Relaxed crystal structures

Ba2YCoO5 (P21/c), relaxed in r2SCAN:
{"group": "P2_1/c", "cell": {"a": 7.912, "b": 6.102, "c": 14.495, "beta": 121.63}, "sites": [["Ba", "4e", 0.1114, 0.2425, 0.117], ["Ba", "4e", 0.37, 0.7381, 0.3605], ["Y", "4e", 0.1338, 0.2461, 0.3716], ["Co", "4e", 0.3469, 0.7397, 0.0929], ["O", "4e", 0.0274, 0.5502, 0.7742], ["O", "4e", 0.1631, 0.7421, 0.6336], ["O", "4e", 0.2564, 0.5334, 0.4868], ["O", "4e", 0.2868, 0.0355, 0.5227], ["O", "4e", 0.3842, 0.2369, 0.831]]}

Ba2MnGe2O7 (P-421m), relaxed in r2SCAN:
{"group": "P-42_1m", "cell": {"a": 8.51, "c": 5.529}, "sites": [["Ba", "4e", 0.1656, 0.6656, 0.492], ["Mn", "2a", 0, 0, 0], ["Ge", "4e", 0.3609, 0.8609, 0.0435], ["O", "2c", 0, 0.5, 0.8378], ["O", "4e", 0.3621, 0.8621, 0.7315], ["O", "8f", 0.0785, 0.1884, 0.8081]]}

Ba3NiNb2O9 (P-3m1), relaxed in r2SCAN:
{"group": "P-3m1", "cell": {"a": 5.76, "c": 7.076}, "sites": [["Ba", "1a", 0, 0, 0], ["Ba", "2d", "1/3", "2/3", 0.3358], ["Ni", "1b", 0, 0, 0.5], ["Nb", "2d", "1/3", "2/3", 0.821], ["O", "3e", 0.5, 0, 0], ["O", "6i", 0.171, 0.829, 0.6735]]}
